Relaxed point defects in Cd4Se3S (Pmn21)

Each is one defect in a periodic cell, named by the atoms that it adds and removes. Nearby atoms may have rearranged, and its site needn't be the most stable one. Unless it was free, the lattice is the bulk crystal's, which may come from another functional.

Sn in place of one Se atom (Cd24S6Se17Sn), relaxed in r2SCAN+rVV10:
48
Lattice="0 7.3994 -6.9657 8.5442 0 -6.9657 -8.5442 -7.3994 -6.9657" pbc="T T T"
Cd -0.011 -1.198 -17.526
Cd 2.056 2.36 -17.141
Se -2.112 -2.459 -16.534
Se -0.127 1.142 -16.315
Cd -4.787 1.073 -14.204
Cd 1.999 -2.279 -14.07
Cd 4.168 1.284 -13.95
Cd 6.445 4.845 -13.973
Cd -1.951 -2.477 -13.885
Cd -0.334 1.312 -13.692
Se -4.224 -1.311 -13.152
Se -1.517 -5.012 -13.137
Se -2.651 2.447 -13.082
S -0.033 -1.082 -13.015
Se 1.999 2.498 -13.038
Sn 1.733 -4.692 -12.853
Cd -6.29 -4.9 -10.564
Cd -2.08 -4.936 -10.494
Cd 0.055 -1.219 -10.486
Cd -4.228 -1.068 -10.512
Cd -2.292 2.488 -10.45
Cd 6.356 2.482 -10.476
Cd 4.26 -1.109 -10.443
Cd 2.216 2.478 -10.394
Cd 4.33 6.266 -10.433
S -4.23 -6.107 -9.714
Se -6.371 -2.393 -9.74
Se -2.139 -2.438 -9.641
Se -0.047 1.298 -9.646
S 4.317 1.286 -9.569
Se -2.133 4.99 -9.635
Se 2.161 5 -9.595
Se 2.174 -2.42 -9.511
S -4.304 1.256 -9.515
Cd -8.021 -6.766 -7.326
Cd -2.205 -2.489 -6.994
Cd 0.035 1.093 -7.01
Cd 4.661 1.246 -7.043
Cd 2.121 -2.387 -6.9
Cd 2.154 4.771 -6.941
S -0.071 -1.317 -6.21
Se 2.319 2.263 -6.231
Se -4.324 -1.176 -6.113
Se 4.367 -1.209 -6.107
Se -2.116 2.374 -6.14
S 0.026 5.909 -6.124
Cd 0.019 -1.288 -3.697
Se 0.047 1.215 -2.851

Sn in place of one Se atom (Cd24S6Se17Sn, charge +2), relaxed in r2SCAN+rVV10:
48
Lattice="0 7.3994 -6.9657 8.5442 0 -6.9657 -8.5442 -7.3994 -6.9657" pbc="T T T"
Cd -0.138 -1.435 -17.511
Se -2.298 -2.434 -16.544
Se -0.096 1.115 -16.524
Cd 2.116 2.517 -16.262
Cd 0.562 -5.973 -14.168
Cd 2.045 -1.895 -14.137
Cd 6.493 5.021 -13.981
Cd -2.074 -2.475 -13.936
Cd 4.363 1.287 -13.921
Cd -0.346 1.228 -13.835
Se 2.018 2.484 -13.279
Se -1.818 -4.975 -13.222
S -0.073 -1.191 -13.077
Se -4.324 -1.144 -13.112
Se -2.573 2.41 -13.129
Sn -6.433 0.422 -11.891
Cd -6.332 -5.014 -10.687
Cd -2.132 -4.941 -10.604
Cd 2.17 2.502 -10.557
Cd 0.009 -1.168 -10.537
Cd -2.297 2.517 -10.501
Cd 6.335 2.493 -10.492
Cd 4.22 6.374 -10.503
Cd -4.144 -1.272 -10.385
Cd 4.325 -1.09 -10.435
S -4.254 -6.039 -9.702
Se -6.411 -2.524 -9.674
Se -0.056 1.326 -9.747
S 4.246 1.319 -9.712
Se 2.13 4.996 -9.706
Se -2.034 -2.511 -9.594
Se 2.158 -2.33 -9.591
S -4.275 1.197 -9.552
Se -2.111 4.994 -9.638
Cd -4.883 -5.952 -7.266
Cd 4.484 1.315 -7.181
Cd 0.009 1.142 -7.11
Cd 2.086 4.875 -7.079
Cd -2.085 -2.533 -6.95
Cd 2.108 -2.268 -6.912
Se 2.217 2.388 -6.321
S -0.061 -1.221 -6.181
Se 4.352 -1.124 -6.162
Se -2.033 2.536 -6.153
Se -4.254 -1.215 -6.122
S 0.115 6.275 -6.145
Cd -0.002 -1.184 -3.653
Se 0.014 1.3 -2.776

Sn in place of one Se atom (Cd24S6Se17Sn, charge +4), relaxed in r2SCAN+rVV10:
48
Lattice="0 7.3994 -6.9657 8.5442 0 -6.9657 -8.5442 -7.3994 -6.9657" pbc="T T T"
Cd -0.084 -1.265 -17.676
Se -2.238 -2.359 -16.677
Se -0.223 1.115 -16.492
Cd 1.986 2.332 -16.189
Cd -3.847 0.868 -14.318
Cd -0.494 -6.589 -14.233
Cd 1.964 -1.856 -14.205
Cd -2.198 -2.534 -14.086
Cd 4.391 1.22 -14.012
Cd 6.336 4.835 -14.04
Cd -0.148 1.009 -13.826
Se 2.091 2.353 -13.265
Se -4.383 -1.326 -13.158
Se -2.086 -4.945 -13.101
S -0.153 -1.381 -13.066
Se -2.218 2.431 -12.975
Cd -0.049 -1.384 -10.56
Cd -4.366 -1.118 -10.558
Cd 2.236 2.585 -10.577
Cd 4.178 6.28 -10.618
Cd -2.246 -4.887 -10.496
Cd 6.394 2.58 -10.55
Cd -6.401 -4.962 -10.437
Cd 4.171 -0.758 -10.323
Cd -1.871 2.144 -10.253
Se -2.408 4.8 -9.829
Se 2.009 5.031 -9.766
S -4.307 -6.137 -9.715
Se -6.481 -2.425 -9.714
Se -2.262 -2.412 -9.667
Se 2.173 -2.451 -9.607
Se 0.307 1.055 -9.613
S -4.259 1.274 -9.638
S 4.295 1.528 -9.573
Cd 1.989 4.884 -7.155
Cd -2.108 -2.503 -7.097
Cd 0.108 1.069 -6.967
Cd 4.232 1.352 -7.02
Cd 2.065 -2.416 -6.877
Se 4.264 -1.187 -6.276
S -0.095 6.015 -6.261
S -0.089 -1.333 -6.23
Se -2.042 2.39 -6.209
Se -4.318 -1.282 -6.063
Se 2.1 2.491 -6.092
Sn -4.481 -3.772 -4.508
Cd -0.179 -1.284 -3.729
Se -0.068 1.181 -2.792

Sn in place of one Se atom (Cd24S6Se17Sn, charge +1, atomic moments summing to 0.6 μB), relaxed in r2SCAN+rVV10:
48
Lattice="0 7.3994 -6.9657 8.5442 0 -6.9657 -8.5442 -7.3994 -6.9657" pbc="T T T"
Cd 0.023 -1.263 -17.524
Cd 2.107 2.54 -16.991
Se -2.103 -2.444 -16.51
Se -0.059 1.158 -16.444
Cd -4.817 1.148 -14.093
Cd 1.979 -2.114 -14.006
Cd 4.211 1.259 -14.013
Cd 6.471 4.804 -13.976
Cd -2.028 -2.442 -13.863
Cd -0.288 1.34 -13.802
Se -1.491 -4.972 -13.121
Se -4.295 -1.282 -13.125
Se -2.595 2.425 -13.109
Se 2.038 2.474 -13.097
S -0.086 -1.05 -13.021
Sn 1.329 -4.645 -12.812
Cd -6.289 -4.986 -10.555
Cd -2.124 -4.926 -10.474
Cd 0.001 -1.161 -10.484
Cd -4.299 -1.121 -10.485
Cd 4.316 -1.08 -10.451
Cd -2.259 2.478 -10.483
Cd 6.388 2.508 -10.471
Cd 2.23 2.474 -10.446
Cd 4.336 6.282 -10.395
Se -2.157 -2.425 -9.651
S -4.229 -6.111 -9.624
Se -6.389 -2.497 -9.627
S -4.326 1.261 -9.596
Se -0.025 1.332 -9.634
S 4.337 1.309 -9.599
Se -2.135 4.966 -9.633
Se 2.166 4.987 -9.624
Se 2.169 -2.298 -9.51
Cd -7.882 -6.874 -7.388
Cd 4.599 1.159 -7.096
Cd -2.169 -2.516 -7.011
Cd 0.064 1.084 -7.001
Cd 2.15 4.729 -6.987
Cd 2.158 -2.386 -6.873
S -0.052 -1.333 -6.23
Se 2.344 2.25 -6.213
Se -4.299 -1.207 -6.121
Se 4.41 -1.24 -6.073
Se -2.104 2.337 -6.134
S 0.045 5.876 -6.12
Cd 0.009 -1.33 -3.721
Se 0.04 1.168 -2.857

Sn in place of one Se atom (Cd24S6Se17Sn, charge +3, atomic moments summing to 0.5 μB), loosely relaxed in r2SCAN+rVV10:
48
Lattice="0 7.3994 -6.9657 8.5442 0 -6.9657 -8.5442 -7.3994 -6.9657" pbc="T T T"
Cd -0.015 -1.283 -17.554
Se -2.191 -2.418 -16.652
Se -0.243 1.135 -16.508
Cd 1.971 2.372 -16.293
Cd -4.003 0.974 -14.317
Cd -0.442 -6.553 -14.152
Cd 1.993 -2.257 -14.077
Cd -2.194 -2.478 -14.049
Cd 4.307 1.258 -14.018
Cd -0.172 1.004 -13.855
Cd 6.485 4.856 -13.918
Se 2.03 2.388 -13.255
Se -2.158 -4.936 -13.139
S -0.107 -1.375 -13.083
Se -4.36 -1.251 -13.113
Se -2.272 2.467 -13.024
Cd -0.066 -1.283 -10.565
Cd 2.15 2.489 -10.552
Cd 4.251 6.245 -10.611
Cd -6.407 -4.936 -10.502
Cd -2.274 -4.897 -10.531
Cd -4.304 -1.117 -10.49
Cd 6.331 2.488 -10.474
Cd 4.394 -0.996 -10.291
Cd -2.147 2.447 -10.295
S -4.334 -6.154 -9.753
Se -6.409 -2.451 -9.659
Se 2.162 -2.437 -9.729
Se 0.03 1.182 -9.684
Se 2.136 4.964 -9.727
Se -2.211 -2.443 -9.646
S -4.33 1.258 -9.615
S 4.219 1.371 -9.632
Se -2.091 4.969 -9.6
Cd -2.029 -2.453 -7.061
Cd 4.195 1.282 -7.089
Cd 2.05 4.898 -7.116
Cd 2.108 -2.413 -6.981
Cd 0.028 1.096 -7.043
Se 4.306 -1.227 -6.266
S 0.005 -1.29 -6.207
Se 2.074 2.46 -6.151
Se -2.102 2.368 -6.143
S 0.023 6.079 -6.14
Se -4.255 -1.28 -6.05
Sn -4.933 -3.858 -5.074
Cd 0.015 -1.233 -3.683
Se -0.031 1.227 -2.721

Sn in place of one Se atom (Cd24S6Se17Sn, charge -2), relaxed in r2SCAN+rVV10:
48
Lattice="0 7.3994 -6.9657 8.5442 0 -6.9657 -8.5442 -7.3994 -6.9657" pbc="T T T"
Cd 0.005 -1.173 -17.597
Cd 2.263 2.427 -17.459
Se -2.097 -2.445 -16.569
Se 0.007 1.231 -16.522
Cd -4.257 1.241 -14.077
Cd 1.988 -2.455 -13.982
Cd 4.311 1.233 -13.991
Cd 6.393 4.902 -13.976
Cd 0.037 -6.334 -13.924
Cd -1.961 -2.569 -13.914
Cd 0.004 1.185 -13.917
Se -4.155 -1.31 -13.182
Se -2.193 -5.055 -13.132
Se -2.072 2.488 -13.072
Se 2.167 2.456 -13.062
S -0.042 -1.16 -13.047
Cd -4.229 -1.081 -10.563
Cd -2.125 -4.95 -10.501
Cd 0.036 -1.269 -10.529
Cd 4.229 -1.13 -10.455
Cd -2.194 2.442 -10.46
Cd 2.189 2.458 -10.43
Cd 6.353 2.455 -10.423
Cd 4.31 6.247 -10.445
Cd -6.335 -4.912 -10.29
S -4.202 -6.158 -9.705
Se -6.381 -2.332 -9.712
Se -2.147 -2.447 -9.618
Se 0.006 1.225 -9.587
S 4.257 1.265 -9.583
Se -2.165 4.957 -9.638
Se 2.144 4.963 -9.596
Se 2.15 -2.437 -9.516
S -4.195 1.232 -9.526
Cd -2.168 -2.442 -6.969
Cd 4.157 1.253 -7.036
Cd 2.047 -2.44 -6.916
Cd 0.004 1.137 -6.946
Cd 2.113 4.976 -6.924
Sn -6.404 -4.952 -6.17
S -0.07 6.015 -6.181
S -0.051 -1.263 -6.138
Se -4.312 -1.189 -6.109
Se 4.252 -1.236 -6.122
Se -2.119 2.446 -6.094
Se 2.071 2.471 -6.032
Cd -0.004 -1.244 -3.607
Se -0.034 1.197 -2.693

Sn in place of one Se atom (Cd48S12Se35Sn, charge -1, atomic moments summing to 0.6 μB), relaxed in r2SCAN+rVV10:
96
Lattice="8.5442 7.3994 -6.9657 -8.5442 7.3994 -6.9657 0 14.7988 6.9657" pbc="T T T"
Cd -0.015 13.603 -10.844
Cd -0.004 20.823 -10.57
Se -2.09 12.334 -9.673
Se 2.072 12.337 -9.675
Se -0.003 23.321 -9.653
Sn 0.006 16.015 -9.586
Cd -4.274 8.64 -7.134
Cd 4.264 8.642 -7.133
Cd -4.251 16.05 -7.104
Cd 4.236 16.051 -7.1
Cd -2.085 19.696 -7.056
Cd 2.074 19.692 -7.054
Cd -0.005 8.539 -7.026
Cd -6.454 12.346 -7.002
Cd 6.437 12.347 -6.999
Cd -2.041 12.392 -7.031
Cd 2.026 12.394 -7.032
Cd -0.006 23.294 -7.012
Cd -0.014 16.03 -6.9
S -0.009 28.272 -6.383
Se -6.39 9.853 -6.172
Se -2.129 9.872 -6.2
Se 2.118 9.874 -6.201
Se 6.377 9.854 -6.169
Se -4.259 13.576 -6.172
Se 4.242 13.577 -6.171
S -0.005 20.897 -6.192
Se -2.122 24.625 -6.152
S -0.008 13.571 -6.095
Se 2.109 24.624 -6.15
Se -2.192 17.279 -6.033
Se 2.173 17.275 -6.036
Cd -0.003 20.922 -3.66
Cd -0.01 6.128 -3.61
Cd -2.113 9.877 -3.558
Cd 2.109 9.879 -3.562
Cd -0.002 13.553 -3.573
Cd -4.316 6.225 -3.481
Cd 4.297 6.223 -3.483
Cd -6.219 9.663 -3.497
Cd 6.221 9.655 -3.494
Cd -4.285 13.65 -3.527
Cd 4.28 13.649 -3.526
Cd -6.377 17.186 -3.515
Cd 6.371 17.184 -3.515
Cd -4.26 21.018 -3.547
Cd 4.25 21.021 -3.546
Cd -2.201 24.629 -3.502
Cd 2.193 24.633 -3.501
Cd -2.226 17.263 -3.406
Cd 2.223 17.264 -3.411
Se -2.156 4.917 -2.679
Se 2.14 4.915 -2.682
S -4.093 8.602 -2.654
Se -0.002 8.587 -2.665
S 4.088 8.602 -2.657
Se -6.364 12.256 -2.718
Se 6.357 12.253 -2.72
Se -0.001 16.028 -2.652
Se -6.388 19.697 -2.72
Se 6.379 19.697 -2.724
S -4.277 23.408 -2.705
Se -0.003 23.385 -2.705
S 4.27 23.409 -2.704
Se -2.153 12.347 -2.647
Se 2.148 12.347 -2.647
S -4.294 16.024 -2.638
S 4.291 16.024 -2.64
Se -2.134 19.768 -2.619
Se 2.129 19.766 -2.62
Cd -4.284 16.02 -0.104
Cd 4.273 16.018 -0.106
Cd -6.413 19.702 -0.082
Cd 6.395 19.703 -0.088
Cd -0.007 1.154 0.033
Cd -0.009 8.499 -0.024
Cd -2.087 12.32 0
Cd 2.073 12.318 -0.001
Cd -0.006 15.919 -0.017
Cd -2.099 19.758 0.026
Cd 2.083 19.757 0.025
S -0.008 6.111 0.811
Se -2.13 9.817 0.815
Se 2.114 9.816 0.816
Se -4.294 13.548 0.788
S -0.006 13.53 0.825
Se 4.281 13.547 0.787
Se -2.137 17.241 0.825
Se 2.126 17.241 0.822
Se -4.297 20.988 0.827
S -0.007 20.958 0.82
Se 4.28 20.989 0.826
Cd -0.004 13.534 3.372
Cd -2.179 17.21 3.474
Cd 2.171 17.21 3.47
Se -0.004 15.985 4.322
